Relaxed structures: Os on AlGaSb2(110)

The contact is strained to fit the semiconductor's face, in one or more orientations, and the learned potential PET-MAD chose the terminations. DFT then relaxed each cell, with the semiconductor's middle held.

A periodic cell with two interfaces (Al30Ga26Os127Sb52), relaxed in r2SCAN:
235
Lattice="4.3582 6.1521 0 -13.0747 6.1521 0 2.4234 1.2915 45.6939" pbc="T T T"
Sb -2.179 1.532 1.09
Ga -8.717 6.152 1.09
Ga -4.358 6.152 1.09
Ga 0 6.152 1.09
Ga 4.358 6.152 1.09
Sb -10.896 7.684 1.09
Sb -6.537 7.684 1.09
Sb -2.179 7.684 1.09
Al -2.179 3.076 3.269
Al 2.179 3.076 3.269
Sb -8.716 4.62 3.269
Sb -4.358 4.62 3.269
Sb 0 4.62 3.269
Al -6.537 9.228 3.269
Al -2.179 9.228 3.269
Sb -8.716 10.772 3.269
Sb -2.179 1.532 5.448
Ga -8.716 6.152 5.448
Ga -4.358 6.152 5.448
Ga 0 6.152 5.448
Ga 4.358 6.152 5.448
Sb -10.896 7.684 5.448
Sb -6.537 7.684 5.448
Sb -2.179 7.684 5.448
Sb -8.7 10.686 7.514
Al 2.189 3.038 7.638
Al -2.191 3.093 7.624
Sb 0.019 4.551 7.564
Sb -8.699 4.659 7.63
Al -6.501 9.267 7.557
Al -2.119 9.325 7.581
Sb -4.323 4.709 7.71
Ga 0.055 6.228 9.568
Ga 4.458 5.981 9.677
Sb 2.33 7.562 9.708
Sb -2.096 7.745 9.696
Ga -8.695 6.213 9.831
Sb -6.565 7.842 9.752
Ga -4.354 6.325 9.871
Sb -10.986 7.766 9.935
Sb -8.396 4.71 12.132
Sb -3.925 3.685 12.162
Sb 0.074 5.464 12.186
Sb -8.49 10.913 12.156
Ga -4.534 6.557 12.328
Al -6.372 8.643 12.318
Al -1.88 1.632 12.356
Al 0.921 2.417 12.355
Ga -9.403 7.829 12.389
Al -1.961 7.926 12.359
Os -0.355 1.362 14.331
Os -1.46 5.981 14.322
Os -8.821 6.293 14.349
Os 1.249 6.7 14.317
Os -6.08 7.089 14.336
Os -8.007 9.053 14.267
Os -5.259 9.839 14.331
Os -2.333 3.241 14.371
Os 0.452 4.017 14.376
Os -6.929 4.404 14.368
Os 3.156 4.806 14.384
Os -4.194 5.147 14.413
Os -3.412 7.842 14.356
Os -10.757 8.26 14.41
Os -0.64 8.674 14.373
Os -7.224 11.708 14.372
Os -2.609 4.829 16.445
Os 0.077 5.595 16.446
Os -7.26 5.973 16.429
Os 2.815 6.364 16.436
Os -1.834 7.499 16.442
Os -9.151 7.897 16.448
Os 0.906 8.263 16.443
Os -6.452 8.659 16.415
Os -3.723 9.428 16.436
Os -8.358 10.587 16.43
Os -5.642 11.357 16.436
Os 1.179 0.959 16.463
Os -0.729 2.886 16.451
Os 2.002 3.671 16.461
Os -5.371 4.046 16.464
Os -4.551 6.742 16.468
Os -0.372 1.35 18.572
Os -2.28 3.271 18.575
Os 0.441 4.045 18.567
Os -6.912 4.428 18.58
Os 3.177 4.818 18.578
Os -4.176 5.203 18.573
Os -1.457 5.972 18.577
Os -8.81 6.354 18.567
Os 1.264 6.73 18.572
Os -6.098 7.122 18.577
Os -3.368 7.887 18.574
Os -10.719 8.272 18.576
Os -0.649 8.648 18.577
Os -7.991 9.049 18.566
Os -5.274 9.808 18.569
Os -7.184 11.726 18.58
Os 1.177 0.978 20.726
Os -0.73 2.902 20.743
Os 1.996 3.673 20.714
Os -5.358 4.053 20.726
Os -2.629 4.824 20.725
Os 0.09 5.595 20.729
Os -7.268 5.976 20.721
Os 2.816 6.367 20.729
Os -4.545 6.742 20.726
Os -1.819 7.506 20.729
Os -9.172 7.901 20.726
Os 0.905 8.282 20.723
Os -6.447 8.669 20.727
Os -3.727 9.434 20.724
Os -8.361 10.59 20.728
Os -5.63 11.359 20.721
Os -2.285 3.266 22.865
Os 0.446 4.044 22.861
Os 3.163 4.808 22.868
Os -4.181 5.196 22.856
Os -1.46 5.963 22.873
Os -8.817 6.35 22.86
Os 1.259 6.731 22.872
Os -6.094 7.113 22.861
Os 3.989 7.509 22.854
Os -3.369 7.881 22.859
Os -10.722 8.274 22.865
Os -0.653 8.65 22.863
Os -7.998 9.04 22.855
Os -5.271 9.81 22.852
Os -2.55 10.577 22.855
Os -7.184 11.731 22.856
Os 1.184 0.979 25
Os -0.73 2.901 25.025
Os 1.978 3.649 24.998
Os -5.354 4.062 25.017
Os -2.634 4.827 25.008
Os 0.085 5.598 25.022
Os -7.274 5.971 24.996
Os 2.805 6.365 25.002
Os -4.553 6.726 25.005
Os -1.827 7.491 25.02
Os -9.187 7.901 25.023
Os 0.893 8.268 25.002
Os -6.445 8.662 25.008
Os -3.723 9.434 25.001
Os -8.349 10.585 25.011
Os -5.639 11.346 25.006
Os -2.297 3.251 27.126
Os 0.455 4.058 27.138
Os 3.146 4.796 27.09
Os -8.816 6.351 27.126
Os -6.098 7.105 27.145
Os 3.987 7.516 27.113
Os -3.382 7.874 27.111
Os -0.662 8.651 27.131
Os -7.992 9.034 27.125
Os -5.264 9.801 27.134
Os -2.568 10.587 27.118
Os -7.181 11.735 27.146
Os 2.319 2.132 27.16
Os -4.167 5.201 27.166
Os -1.453 5.949 27.182
Os 1.248 6.744 27.16
Al -0.762 2.874 29.24
Os 2.068 3.691 29.246
Os -7.251 5.964 29.2
Os 2.828 6.336 29.2
Os -4.566 6.762 29.225
Os -1.837 7.541 29.218
Os -3.699 9.422 29.189
Os -1.018 10.225 29.224
Os -8.4 10.602 29.175
Os -5.579 11.364 29.207
Os -2.646 4.815 29.28
Os 5.544 7.102 29.28
Os -9.2 7.882 29.255
Os 0.816 8.26 29.278
Os -6.406 8.669 29.254
Os 0.106 5.624 29.389
Al -8.008 9.092 31.178
Al -5.08 9.65 31.201
Al -3.856 3.627 31.269
Al 0.845 4.04 31.334
Al 1.452 6.895 31.273
Sb -5.818 5.834 31.432
Sb 4.246 5.845 31.422
Sb -1.736 6.112 31.433
Sb -10.168 6.668 31.404
Sb 0.105 2.811 33.626
Ga 2.195 7.319 33.643
Sb -4.234 8.951 33.656
Ga -6.248 7.225 33.846
Ga -1.949 7.571 33.752
Sb -8.354 8.874 33.806
Sb 0.221 9.104 33.838
Ga -10.68 7.615 33.908
Al 0.208 4.358 35.827
Sb 2.402 5.88 35.858
Sb -1.944 5.955 35.883
Al -8.464 10.545 35.881
Al -4.179 10.462 35.878
Sb -6.305 12.065 35.923
Al -4.12 4.427 36.007
Sb -6.347 5.81 36.035
Sb 0.222 2.834 38.038
Ga 2.433 7.407 38.048
Ga -10.67 7.463 38.084
Ga -6.339 7.462 38.102
Ga -1.935 7.452 38.075
Sb -8.495 9 38.059
Sb -4.139 8.953 38.072
Sb 0.268 8.951 38.096
Al -4.114 4.368 40.246
Al 0.244 4.368 40.246
Sb -6.293 5.912 40.246
Sb -1.935 5.912 40.246
Sb 2.423 5.912 40.246
Al -8.472 10.52 40.246
Al -4.114 10.52 40.246
Sb -6.293 12.064 40.246
Sb 0.244 2.823 42.425
Ga -10.651 7.444 42.425
Ga -6.293 7.444 42.425
Ga -1.935 7.444 42.425
Ga 2.423 7.444 42.425
Sb -8.472 8.975 42.425
Sb -4.114 8.975 42.425
Sb 0.244 8.975 42.425
Al -4.114 4.368 44.604
Al 0.244 4.368 44.604
Sb -6.293 5.912 44.604
Sb -1.935 5.912 44.604
Sb 2.423 5.912 44.604
Al -8.472 10.52 44.604
Al -4.114 10.52 44.604
Sb -6.293 12.064 44.604

A periodic cell with two interfaces (Al17Ga12Os54Sb26), relaxed in r2SCAN:
109
Lattice="0 6.1521 0 -8.7165 0 0 2.8448 1.5406 42.951" pbc="T T T"
Sb -6.537 1.532 1.09
Sb -2.179 1.532 1.09
Ga -4.358 6.152 1.09
Ga 0 6.152 1.09
Al -6.537 3.076 3.269
Al -2.179 3.076 3.269
Sb -4.358 4.62 3.269
Sb 0 4.62 3.269
Sb -6.537 1.532 5.448
Sb -2.179 1.532 5.448
Ga -4.358 6.152 5.448
Ga 0 6.152 5.448
Sb -0.008 4.562 7.514
Al -6.533 3.108 7.594
Al -2.198 3.082 7.638
Sb -4.369 4.673 7.694
Ga -0.037 6.089 9.605
Sb -2.157 1.537 9.816
Sb -6.691 1.624 9.788
Ga -4.426 6.209 9.897
Sb -3.472 4.255 11.939
Al -0.617 1.521 12.044
Sb -0.046 4.508 11.975
Al -4.749 0.751 12.322
Al -6.654 2.63 12.337
Os -4.612 2.878 13.879
Al -2.514 1.358 14.007
Os -6.82 4.556 13.982
Os -0.305 6.126 14.001
Os -6.418 0.903 14.264
Os 0.2 2.508 14.252
Os -2.042 4 14.266
Os -4.254 5.495 14.263
Os -4.363 1.304 16.041
Os -6.469 2.882 15.975
Os 0.05 4.421 15.955
Os -2.104 5.93 16.015
Os 0.526 0.853 16.32
Os -1.647 2.394 16.348
Os -3.844 3.869 16.277
Os -6.019 5.429 16.352
Os -6.135 1.191 18.104
Os 0.403 2.748 18.114
Os -1.775 4.299 18.123
Os -3.96 5.793 18.088
Os -1.366 0.695 18.421
Os -3.544 2.23 18.405
Os -5.738 3.76 18.418
Os 0.791 5.309 18.407
Os 0.716 1.081 20.19
Os -1.462 2.61 20.188
Os -3.647 4.143 20.178
Os -5.822 5.696 20.189
Os -5.394 2.105 20.514
Os 1.157 3.646 20.498
Os -1.027 5.177 20.506
Os -3.201 6.727 20.495
Os -1.126 0.95 22.277
Os -3.316 2.478 22.277
Os -5.483 4.028 22.273
Os 1.063 5.567 22.285
Os 1.462 1.991 22.576
Os -0.725 3.531 22.613
Os -2.898 5.057 22.572
Os -5.084 6.573 22.579
Os -5.205 2.319 24.351
Os 1.358 3.899 24.366
Os -0.819 5.455 24.401
Os -3.035 6.967 24.365
Os -2.498 3.429 24.643
Os -0.367 1.856 24.745
Os -4.75 4.912 24.68
Os -6.909 6.47 24.691
Os 1.702 2.236 26.447
Os -4.817 6.858 26.375
Os -0.469 3.774 26.459
Os -2.612 5.345 26.481
Os -2.295 1.781 26.68
Os -6.565 4.788 26.692
Os -0.055 6.372 26.731
Al -4.448 3.313 26.762
Al -2.244 3.631 28.368
Al 0.884 3.666 28.511
Sb -6.442 6.71 28.504
Sb -1.71 6.438 28.802
Sb -3.69 3.182 30.762
Ga -5.872 1.57 30.974
Sb 0.622 3.046 31.057
Ga -1.628 1.592 31.203
Al -3.693 4.548 33.077
Sb -5.825 6.149 33.122
Al 0.682 4.665 33.164
Sb -1.542 6.111 33.237
Ga -5.867 1.527 35.316
Sb -3.706 3.072 35.308
Sb 0.675 3.07 35.315
Ga -1.524 1.56 35.355
Al -3.692 4.617 37.503
Al 0.666 4.617 37.503
Sb -5.872 6.161 37.503
Sb -1.513 6.161 37.503
Ga -5.872 1.541 39.682
Ga -1.513 1.541 39.682
Sb -3.692 3.072 39.682
Sb 0.666 3.072 39.682
Al -3.692 4.617 41.861
Al 0.666 4.617 41.861
Sb -5.872 6.161 41.861
Sb -1.513 6.161 41.861
